Relaxed structures from a DFT study of these cases:
- a Si dangling bond (backed by three Si) with added Cl near the interface of Al2O3 on Si(001)
- a Si dangling bond (backed by three Si) near the interface of Al2O3 on Si(001)

They can include metastable forms and reference structures, such as a clean host or a free molecule. Learned potentials proposed many of the starting structures, and made any amorphous part.

A periodic cell (Al54ClH3O93Si104, charge -1, net moment 1 μB), relaxed in r2SCAN:
255
Lattice="10.8885 0 0 0 10.8885 0 0.0498 0.3116 31.9149" pbc="T T T"
O 1.449 4.245 0.037
O 4.039 7.096 0.104
Si 8.369 2.585 0.55
Si 0.238 5.299 0.528
Si 5.111 5.924 0.535
Si 6.011 10.433 0.496
Si 7.742 8.766 0.638
Si 10.699 0.449 0.684
Si 2.564 3.192 0.693
Si 3.049 8.257 0.718
Si 6.872 1.339 1.843
Si 1.387 6.964 1.806
Si 6.811 6.977 1.84
Si 9.567 4.17 1.875
Si 9.5 9.7 1.88
Si 1.437 1.555 1.959
Si 4.109 4.341 1.98
Si 4.32 9.681 2.001
Si 2.85 0.159 3.231
Si 5.521 2.842 3.151
Si 8.211 5.595 3.163
Si 0.041 8.317 3.171
Si 8.214 0.139 3.348
Si 0.012 2.862 3.321
Si 2.714 5.662 3.31
Si 5.551 8.272 3.374
Si 6.865 4.218 4.543
Si 1.429 9.675 4.546
Si 4.164 1.54 4.599
Si 1.39 4.251 4.644
Si 9.567 6.961 4.563
Si 9.574 1.504 4.681
Si 4.114 6.96 4.672
Si 6.89 9.645 4.709
Si 5.501 5.562 5.944
Si 0.086 0.129 5.953
Si 5.5 0.162 5.99
Si 2.779 2.877 5.964
Si 8.203 2.893 5.978
Si 0.03 5.617 5.973
Si 2.758 8.34 5.978
Si 8.257 8.286 6.014
Si 1.423 1.497 7.328
Si 4.144 4.227 7.319
Si 9.569 4.247 7.34
Si 6.857 6.92 7.332
Si 1.411 6.97 7.34
Si 4.123 9.684 7.342
Si 9.628 9.674 7.331
Si 6.863 1.522 7.354
Si 2.764 0.14 8.704
Si 8.261 0.149 8.677
Si 0.047 2.857 8.677
Si 5.489 2.885 8.692
Si 2.792 5.592 8.671
Si 8.217 5.591 8.709
Si 0.072 8.334 8.704
Si 5.496 8.302 8.677
Si 4.133 1.507 10.026
Si 1.419 4.225 10.014
Si 9.578 6.992 10.035
Si 6.897 9.661 10.013
Si 9.59 1.506 10.088
Si 6.859 4.227 10.065
Si 4.15 6.934 10.061
Si 1.41 9.676 10.097
Si 5.558 0.174 11.318
Si 0.058 5.617 11.326
Si 2.755 2.843 11.369
Si 8.187 2.855 11.432
Si 5.551 5.609 11.436
Si 2.776 8.283 11.411
Si 8.222 8.317 11.426
Si 0.047 0.141 11.474
Si 4.247 9.667 12.619
Si 4.173 4.167 12.679
Si 9.542 4.326 12.672
Si 1.422 1.523 12.807
Si 6.832 1.472 12.818
Si 1.385 6.909 12.758
Si 9.528 9.679 12.843
Si 6.923 6.959 12.853
Si 10.855 2.983 13.991
Si 2.827 5.504 13.982
Si 2.938 10.993 13.968
Si 5.462 2.85 14.149
Si 10.874 8.238 14.125
Si 5.551 8.415 14.086
Si 8.287 5.575 14.223
Si 8.142 0.146 14.258
Si 4.169 6.95 15.226
Si 1.531 9.618 15.195
Si 1.448 4.186 15.348
Si 9.478 1.719 15.429
Si 4.123 1.453 15.542
Si 6.841 4.183 15.522
Si 9.596 6.942 15.709
Si 6.771 9.671 15.727
Si 0.508 0.608 16.022
Si 2.149 2.244 16.497
Si 5.679 5.877 16.625
Si 2.694 8.117 16.564
Si 0.532 5.798 16.748
Si 7.953 2.725 17.046
Si 5.602 0.421 17.097
O 1.577 7.025 17.148
Si 7.937 8.078 17.071
O 6.811 6.877 17.345
O 6.985 1.364 17.535
H 4.859 5.31 17.714
O 3.597 8.731 17.738
Cl 10.7 10.694 17.871
O 2.086 2.231 18.165
O 0.456 5.018 18.199
O 8.256 3.361 18.482
O 8.428 8.72 18.47
O 5.184 0.381 18.743
Al 1.08 3.555 19.235
Al 1.615 0.742 19.311
Al 6.995 0.901 19.439
Al 3.527 8.5 19.462
O 1.895 9.875 19.485
O 2.524 4.588 19.565
O 5.322 7.697 19.617
O 8.729 0.63 19.735
Al 1.165 5.998 19.729
O 0.388 1.999 19.79
O 5.457 4.726 19.825
O 7.891 5.669 19.847
Al 6.219 6.251 19.951
O 2.243 7.404 20.038
Al 8.628 9.642 19.991
Al 7.558 3.829 20.136
O 10.691 7.176 20.104
O 6.537 2.318 20.329
Al 4.442 0.259 20.444
Al 0.891 8.699 20.423
O 6.865 10.18 20.369
O 2.911 1.13 20.496
Al 3.929 4.438 20.558
O 0.31 4.637 20.572
Al 9.818 1.633 20.682
Al 9.097 6.663 20.691
O 4.249 9.468 20.788
O 10.248 9.659 20.763
Al 5.935 8.741 20.989
O 8.126 8.155 21.117
O 9.046 3.177 21.162
O 4.146 3.078 21.66
O 6.113 6.662 21.754
O 5.21 0.77 21.972
O 3.404 5.515 21.98
O 10.561 0.94 22.116
Al 2.833 1.931 22.067
Al 5.848 2.525 22.09
O 6.916 4.081 22.061
Al 10.417 4.471 22.122
O 9.071 5.718 22.22
O 1.373 9.169 22.163
O 1.537 3.122 22.413
Al 10.66 10.036 22.536
Al 4.658 6.482 22.714
O 6.22 9.153 22.765
O 7.371 1.692 22.919
Al 8.195 8.467 22.907
Al 6.672 10.951 22.922
Al 8.323 3.148 22.966
Al 2.176 4.67 22.963
O 0.717 5.63 23.038
Al 7.221 5.602 23.08
O 9.99 8.317 23.189
O 2.172 0.898 23.321
O 3.995 7.963 23.283
O 8.36 10.237 23.279
O 10.071 3.217 23.437
Al 2.441 8.751 23.443
Al 0.449 1.874 23.494
Al 10.907 7.005 23.948
O 5.295 2.751 23.991
O 5.485 5.591 23.962
O 7.653 7.161 23.968
O 7.947 4.373 24.306
Al 4.991 9.188 24.288
O 10.804 10.763 24.289
O 2.991 4.166 24.431
O 5.738 10.841 24.522
O 1.474 7.825 24.604
Al 4.755 4.235 24.703
O 3.199 9.76 24.741
Al 9.168 10.478 24.856
Al 2.105 0.438 25.072
Al 5.059 1.433 25.095
O 1.025 2.081 25.284
O 10.256 6.167 25.359
Al 8.871 5.074 25.59
O 3.423 1.577 25.684
Al 7.401 7.686 25.654
O 5.715 8.301 25.664
O 8.561 9.048 25.721
Al 2.319 3.165 25.84
O 8.573 0.615 26.195
Al 2.007 8.45 26.216
O 4.505 4.361 26.486
O 7.725 6.108 26.455
O 1.444 10.227 26.462
O 5.866 2.017 26.572
O 1.852 4.915 26.57
O 9.871 4.232 26.811
O 3.475 7.448 26.775
Al 0.282 5.755 26.915
Al 3.399 5.713 27.065
Al 7.356 1.377 27.17
O 0.802 7.528 27.197
Al 5.191 8.122 27.432
Al 8.232 9.76 27.377
O 2.747 2.897 27.728
Al 4.73 2.878 27.683
O 7.25 8.3 27.702
Al 0.413 10.865 27.76
Al 9.674 2.985 27.992
O 9.939 9.731 27.979
O 7.961 2.657 28.171
Al 7.617 6.599 28.182
O 7.054 10.899 28.218
O 10.619 1.528 28.337
O 5.658 6.551 28.273
O 4.682 9.437 28.392
O 9.436 6.899 28.545
Al 10.646 8.139 28.498
O 0.512 5.237 28.683
O 4.435 1.366 28.784
Al 1.907 4.205 28.849
O 3.321 5.285 28.847
O 1.805 10.951 28.944
Al 2.706 1.554 28.95
O 5.606 3.786 28.959
Al 5.457 10.766 29.126
O 7.962 5.23 29.299
Al 5.004 5.406 29.423
Al 7.289 3.641 29.532
Al 9.814 5.416 29.623
O 9.902 3.521 29.682
O 1.644 2.709 29.882
O 0.577 8.59 29.896
Al 10.853 2.087 30.184
Al 1.413 9.952 30.386
O 5.715 10.927 30.842
O 0.402 0.44 31.033
O 5.534 5.559 31.038
O 7.538 3.16 31.153
O 10.297 6.021 31.17
H 8.207 8.703 31.165
H 3.424 2.879 31.523
O 2.638 9.625 31.504
O 9.791 1.994 31.881

A periodic cell (Al54ClH3O93Si104), relaxed in r2SCAN:
255
Lattice="10.8885 0 0 0 10.8885 0 0.0498 0.3116 31.9149" pbc="T T T"
O 1.458 4.247 0.021
O 4.038 7.088 0.099
Si 8.37 2.577 0.546
Si 0.244 5.295 0.518
Si 5.11 5.917 0.53
Si 6.009 10.428 0.486
Si 7.739 8.759 0.624
Si 10.697 0.434 0.676
Si 2.568 3.188 0.68
Si 3.048 8.251 0.706
Si 6.87 1.332 1.835
Si 1.388 6.958 1.798
Si 6.811 6.97 1.828
Si 1.437 1.548 1.942
Si 9.572 4.162 1.864
Si 9.495 9.688 1.871
Si 4.107 4.335 1.974
Si 4.319 9.675 1.989
Si 5.517 2.833 3.141
Si 8.211 5.586 3.149
Si 2.848 0.152 3.217
Si 0.037 8.308 3.161
Si 8.21 0.128 3.338
Si 0.014 2.852 3.308
Si 2.711 5.654 3.301
Si 5.548 8.264 3.361
Si 6.863 4.21 4.527
Si 1.425 9.668 4.53
Si 4.16 1.531 4.588
Si 1.387 4.241 4.633
Si 9.563 6.95 4.551
Si 9.573 1.494 4.665
Si 4.112 6.952 4.658
Si 6.886 9.635 4.698
Si 0.081 0.119 5.941
Si 5.498 5.552 5.93
Si 5.494 0.151 5.978
Si 2.775 2.867 5.955
Si 8.2 2.883 5.961
Si 0.025 5.605 5.961
Si 2.754 8.332 5.962
Si 8.252 8.274 6.003
Si 1.418 1.486 7.316
Si 6.86 1.512 7.336
Si 4.143 4.219 7.307
Si 9.563 4.235 7.326
Si 6.851 6.908 7.321
Si 1.406 6.961 7.322
Si 4.117 9.673 7.329
Si 9.623 9.662 7.318
Si 2.758 0.127 8.695
Si 8.253 0.137 8.664
Si 0.037 2.846 8.667
Si 5.489 2.875 8.679
Si 2.788 5.586 8.657
Si 8.21 5.575 8.701
Si 0.066 8.319 8.692
Si 5.487 8.291 8.668
Si 4.131 1.498 10.009
Si 1.412 4.22 9.995
Si 9.572 6.976 10.024
Si 6.888 9.65 10
Si 9.577 1.494 10.076
Si 6.854 4.213 10.062
Si 4.141 6.925 10.056
Si 1.404 9.659 10.086
Si 5.547 0.16 11.314
Si 2.759 2.845 11.349
Si 0.049 5.601 11.326
Si 8.181 2.838 11.438
Si 5.54 5.597 11.435
Si 2.766 8.27 11.418
Si 8.215 8.305 11.418
Si 0.033 0.122 11.463
Si 4.233 9.662 12.625
Si 4.163 4.158 12.684
Si 9.546 4.301 12.679
Si 6.824 1.448 12.822
Si 1.423 1.517 12.766
Si 1.371 6.893 12.766
Si 6.914 6.949 12.847
Si 9.518 9.661 12.839
Si 10.864 2.958 14.005
Si 2.813 5.486 14.005
Si 2.922 10.999 13.974
Si 10.858 8.23 14.143
Si 5.542 8.404 14.1
Si 5.444 2.828 14.154
Si 8.28 5.558 14.23
Si 8.138 11.006 14.271
Si 4.146 6.95 15.235
Si 1.509 9.64 15.195
Si 9.486 1.694 15.431
Si 1.439 4.158 15.38
Si 6.829 4.155 15.516
Si 4.096 1.445 15.562
Si 9.572 6.933 15.722
Si 6.764 9.649 15.75
Si 0.432 0.529 16.17
Si 2.13 2.215 16.58
Si 5.637 5.827 16.62
Si 2.671 8.136 16.576
Si 0.512 5.796 16.756
Si 5.587 0.409 17.114
Si 7.949 2.705 17.053
O 1.558 7.028 17.119
Si 7.895 8.029 17.106
O 6.783 6.812 17.321
O 6.964 1.36 17.532
Cl 10.332 10.321 17.644
H 4.807 5.25 17.698
O 3.573 8.735 17.762
O 2.173 2.285 18.238
O 0.439 5.037 18.21
O 8.267 3.347 18.479
O 8.324 8.615 18.544
O 5.177 0.362 18.756
Al 1.05 3.602 19.251
Al 1.648 0.847 19.374
Al 3.685 8.328 19.442
O 1.664 10.021 19.38
Al 6.973 0.886 19.457
O 2.5 4.632 19.587
O 5.394 7.662 19.576
O 8.705 0.606 19.721
O 0.314 2.013 19.658
O 5.42 4.724 19.812
Al 1.157 6.029 19.759
O 7.906 5.639 19.864
Al 6.24 6.203 19.975
O 2.24 7.457 19.985
Al 8.589 9.621 20.012
O 10.69 7.194 20.112
Al 7.598 3.799 20.151
O 6.537 2.318 20.329
Al 0.873 8.77 20.373
O 6.839 10.168 20.401
Al 4.433 11.085 20.463
O 2.927 1.11 20.555
Al 3.909 4.442 20.573
O 0.285 4.65 20.583
Al 9.811 1.607 20.651
Al 9.103 6.658 20.71
O 4.243 9.394 20.756
O 10.184 9.631 20.792
Al 5.972 8.681 21.027
O 8.085 8.128 21.149
O 9.053 3.147 21.164
O 4.151 3.087 21.672
O 6.075 6.677 21.749
O 5.195 0.755 21.974
O 10.632 0.935 22.045
O 3.386 5.524 21.988
Al 2.864 1.929 22.119
Al 5.848 2.521 22.09
O 6.924 4.079 22.06
Al 10.422 4.452 22.148
O 1.376 9.199 22.131
O 9.074 5.704 22.235
O 1.542 3.11 22.402
Al 10.647 10.038 22.521
Al 4.639 6.48 22.739
O 6.204 9.143 22.788
O 7.362 1.68 22.91
Al 8.205 8.459 22.934
Al 6.66 10.938 22.922
Al 8.324 3.128 22.976
Al 2.172 4.657 22.974
O 0.712 5.613 23.056
Al 7.226 5.587 23.103
O 9.996 8.318 23.202
O 3.979 7.967 23.289
O 8.352 10.236 23.261
O 2.196 0.889 23.355
O 10.071 3.176 23.44
Al 2.431 8.777 23.43
Al 0.442 1.821 23.51
O 5.3 2.743 23.991
O 5.488 5.577 23.961
Al 10.907 7 23.958
O 7.65 7.149 23.978
O 10.757 10.829 24.248
O 7.953 4.356 24.314
Al 4.985 9.184 24.303
O 2.998 4.146 24.426
O 5.74 10.838 24.531
O 1.468 7.843 24.59
Al 4.757 4.224 24.712
O 3.204 9.758 24.755
Al 9.142 10.501 24.846
Al 2.152 0.455 25.108
Al 5.081 1.434 25.111
O 1.046 2.072 25.3
O 10.248 6.167 25.365
Al 8.869 5.068 25.601
O 3.452 1.591 25.722
Al 7.399 7.683 25.669
O 5.71 8.289 25.668
O 8.547 9.061 25.702
Al 2.316 3.181 25.857
O 8.571 0.626 26.197
Al 2.008 8.453 26.207
O 1.431 10.233 26.444
O 4.493 4.36 26.49
O 1.847 4.929 26.54
O 7.717 6.097 26.458
O 5.884 2.034 26.578
O 9.873 4.23 26.818
O 3.471 7.445 26.775
Al 0.283 5.755 26.919
Al 3.382 5.712 27.069
Al 7.363 1.383 27.185
O 0.804 7.53 27.189
Al 5.181 8.114 27.432
Al 8.23 9.761 27.37
O 2.73 2.911 27.745
Al 4.725 2.876 27.682
O 7.261 8.293 27.689
Al 0.406 10.868 27.75
Al 9.678 2.987 28.002
O 9.937 9.727 27.968
O 7.968 2.658 28.188
Al 7.618 6.593 28.184
O 7.052 10.896 28.216
O 10.617 1.525 28.343
O 5.661 6.554 28.28
O 4.68 9.434 28.387
O 9.444 6.887 28.531
Al 10.646 8.136 28.489
O 0.522 5.231 28.685
O 4.429 1.362 28.774
Al 2.7 1.548 28.949
Al 1.909 4.199 28.899
O 3.316 5.289 28.854
O 1.801 10.944 28.933
O 5.601 3.784 28.959
Al 5.454 10.764 29.119
O 7.964 5.23 29.306
Al 5.002 5.406 29.422
Al 7.282 3.644 29.537
Al 9.818 5.413 29.621
O 9.913 3.521 29.692
O 1.647 2.69 29.906
O 0.57 8.58 29.893
Al 10.85 2.075 30.185
Al 1.41 9.942 30.374
O 5.709 10.928 30.835
O 0.396 0.424 31.028
O 5.535 5.547 31.037
O 7.534 3.157 31.156
O 10.298 6.025 31.167
H 8.206 8.694 31.153
H 3.441 2.881 31.518
O 2.636 9.618 31.495
O 9.786 1.98 31.88

A periodic cell (Al54ClH3O93Si104), relaxed in r2SCAN:
255
Lattice="10.8885 0 0 0 10.8885 0 0.0498 0.3116 31.9149" pbc="T T T"
O 1.448 4.231 0.048
O 4.031 7.085 0.114
Si 8.371 2.578 0.549
Si 0.24 5.289 0.534
Si 5.106 5.914 0.534
Si 6.008 10.426 0.49
Si 7.736 8.753 0.638
Si 10.701 0.442 0.673
Si 2.563 3.177 0.702
Si 3.039 8.249 0.717
Si 6.871 1.328 1.843
Si 1.386 6.951 1.817
Si 6.805 6.965 1.844
Si 9.568 4.157 1.883
Si 9.499 9.689 1.875
Si 1.432 1.541 1.966
Si 4.108 4.329 1.986
Si 4.316 9.671 1.999
Si 2.845 0.143 3.237
Si 5.516 2.825 3.158
Si 8.205 5.58 3.169
Si 0.032 8.303 3.177
Si 0.009 2.845 3.333
Si 2.711 5.645 3.322
Si 8.211 0.122 3.35
Si 5.543 8.259 3.378
Si 6.86 4.2 4.55
Si 4.158 1.521 4.61
Si 9.559 6.944 4.573
Si 1.423 9.657 4.552
Si 9.57 1.483 4.69
Si 1.388 4.231 4.662
Si 4.111 6.943 4.682
Si 6.886 9.627 4.717
Si 0.079 0.103 5.969
Si 5.493 0.141 6.003
Si 2.775 2.852 5.988
Si 8.196 2.873 5.986
Si 5.497 5.54 5.958
Si 0.02 5.598 5.988
Si 2.75 8.321 5.987
Si 8.247 8.264 6.032
Si 4.147 4.203 7.343
Si 1.414 1.466 7.352
Si 6.86 1.501 7.366
Si 9.556 4.224 7.357
Si 1.404 6.95 7.351
Si 6.848 6.893 7.356
Si 9.624 9.644 7.353
Si 4.113 9.662 7.357
Si 2.756 0.106 8.739
Si 8.255 0.127 8.694
Si 0.031 2.834 8.697
Si 5.496 2.86 8.724
Si 2.784 5.571 8.685
Si 8.203 5.556 8.746
Si 0.065 8.298 8.736
Si 5.478 8.275 8.699
Si 4.131 1.484 10.049
Si 1.411 4.203 10.024
Si 6.887 9.637 10.019
Si 9.572 1.488 10.116
Si 6.855 4.195 10.129
Si 4.13 6.907 10.091
Si 9.576 6.944 10.073
Si 1.401 9.634 10.14
Si 5.551 0.139 11.345
Si 2.757 2.84 11.385
Si 0.051 5.554 11.384
Si 8.21 8.291 11.437
Si 0.038 0.13 11.501
Si 8.19 2.82 11.518
Si 5.514 5.579 11.486
Si 2.755 8.226 11.479
Si 4.238 9.633 12.645
Si 1.444 1.514 12.815
Si 4.128 4.15 12.757
Si 9.595 4.247 12.786
Si 1.359 6.827 12.847
Si 9.507 9.664 12.843
Si 6.804 1.422 12.883
Si 6.913 6.931 12.863
Si 2.948 10.997 13.98
Si 10.837 8.234 14.135
Si 5.538 8.377 14.118
Si 5.413 2.818 14.208
Si 0.032 2.896 14.158
Si 2.781 5.411 14.165
Si 8.279 5.549 14.25
Si 8.134 10.973 14.315
Si 1.52 9.63 15.145
Si 4.143 6.943 15.272
Si 9.498 1.614 15.519
Si 6.834 4.149 15.532
Si 4.041 1.429 15.624
Si 1.283 4.239 15.636
Si 9.47 7.035 15.707
Si 6.72 9.642 15.777
Si 0.405 0.388 16.268
Si 5.613 5.791 16.639
Si 2.694 8.201 16.571
Si 0.39 6.038 16.788
Si 2.188 1.702 17.044
Si 5.593 0.422 17.12
Si 7.973 2.705 17.053
O 1.592 3.327 17.097
O 1.524 7.177 17.13
Si 7.801 8.03 17.146
O 6.735 6.772 17.393
O 6.971 1.383 17.527
Cl 10.376 9.967 17.615
H 4.753 5.167 17.663
O 3.594 8.803 17.754
O 0.278 5.316 18.255
O 8.338 3.357 18.465
O 8.245 8.591 18.587
O 5.229 0.36 18.766
Al 0.918 3.753 19.019
Al 1.743 0.721 19.264
Al 7.022 0.912 19.448
O 0.457 2.048 19.42
O 1.747 9.901 19.444
O 2.453 4.578 19.472
Al 3.621 8.424 19.457
O 8.773 0.628 19.636
O 5.361 7.714 19.581
O 5.36 4.778 19.767
O 7.894 5.652 19.849
Al 1.134 6.064 19.793
Al 6.216 6.235 19.924
O 2.256 7.432 20.026
Al 8.609 9.641 20.007
Al 7.657 3.814 20.139
O 10.688 7.218 20.208
O 6.566 2.354 20.293
Al 0.87 8.738 20.436
O 6.893 10.226 20.448
Al 4.463 0.241 20.451
O 2.944 1.142 20.486
Al 9.932 1.648 20.511
Al 3.854 4.451 20.504
O 0.268 4.646 20.532
Al 9.081 6.666 20.719
O 4.26 9.449 20.775
O 10.198 9.657 20.782
Al 5.981 8.709 21.013
O 9.109 3.136 21.11
O 8.095 8.147 21.153
O 4.144 3.11 21.623
O 6.092 6.685 21.718
O 10.738 0.982 21.923
O 3.368 5.536 21.934
O 5.21 0.8 21.954
O 6.958 4.091 22.02
Al 2.84 1.961 22.053
Al 5.852 2.557 22.058
Al 10.448 4.446 22.117
O 9.08 5.692 22.223
O 1.373 9.216 22.157
O 1.536 3.15 22.383
Al 10.653 10.093 22.491
Al 4.64 6.485 22.682
O 6.212 9.159 22.778
O 7.37 1.704 22.886
Al 8.341 3.139 22.948
Al 8.217 8.482 22.93
Al 6.673 10.961 22.872
Al 2.181 4.684 22.959
O 0.718 5.639 23.02
Al 7.234 5.602 23.075
O 10.005 8.352 23.208
O 8.364 10.266 23.22
O 2.217 0.923 23.321
O 3.991 7.966 23.271
O 10.078 3.177 23.415
Al 2.45 8.782 23.428
Al 0.456 1.834 23.477
O 5.491 5.592 23.914
Al 10.916 7.022 23.94
O 5.312 2.779 23.958
O 7.662 7.161 23.963
O 10.723 10.925 24.18
O 7.959 4.366 24.293
Al 5.007 9.201 24.277
O 3.007 4.185 24.413
O 5.764 10.862 24.501
O 1.484 7.851 24.586
Al 4.768 4.252 24.69
O 3.228 9.784 24.727
Al 9.129 10.546 24.811
Al 2.196 0.489 25.077
Al 5.115 1.464 25.074
O 1.075 2.09 25.276
O 10.265 6.175 25.346
Al 8.877 5.081 25.579
O 3.486 1.619 25.694
Al 7.411 7.703 25.652
O 5.72 8.308 25.652
O 8.548 9.096 25.667
Al 2.337 3.201 25.836
O 8.581 0.652 26.184
Al 2.013 8.468 26.198
O 7.733 6.115 26.443
O 1.438 10.259 26.404
O 4.509 4.385 26.471
O 1.859 4.94 26.546
O 5.905 2.062 26.554
O 9.879 4.246 26.806
O 3.481 7.468 26.766
Al 0.288 5.769 26.907
Al 3.398 5.733 27.054
Al 7.374 1.405 27.177
O 0.809 7.548 27.18
Al 8.243 9.786 27.343
Al 5.195 8.134 27.416
O 2.755 2.921 27.722
Al 4.743 2.894 27.662
O 7.282 8.311 27.663
Al 0.421 10.89 27.725
O 9.951 9.748 27.94
Al 9.688 3.006 27.996
O 7.979 2.672 28.189
Al 7.632 6.61 28.17
O 7.065 10.913 28.203
O 10.633 1.545 28.33
O 5.677 6.576 28.273
O 4.698 9.448 28.383
O 9.452 6.906 28.532
Al 10.65 8.159 28.477
O 0.528 5.247 28.676
O 4.45 1.377 28.762
O 3.33 5.306 28.837
Al 2.719 1.564 28.931
O 5.614 3.803 28.946
Al 1.922 4.216 28.857
O 1.815 10.958 28.916
Al 5.471 10.778 29.114
O 7.975 5.246 29.3
Al 5.014 5.424 29.412
Al 7.293 3.66 29.536
Al 9.829 5.429 29.621
O 9.924 3.535 29.688
O 1.665 2.713 29.88
O 0.568 8.607 29.883
Al 10.87 2.094 30.175
Al 1.422 9.96 30.365
O 5.716 10.93 30.837
O 0.418 0.45 31.026
O 5.53 5.555 31.035
O 7.541 3.173 31.158
O 10.307 6.024 31.176
H 8.202 8.681 31.169
H 3.425 2.858 31.54
O 2.627 9.613 31.502
O 9.79 1.987 31.881
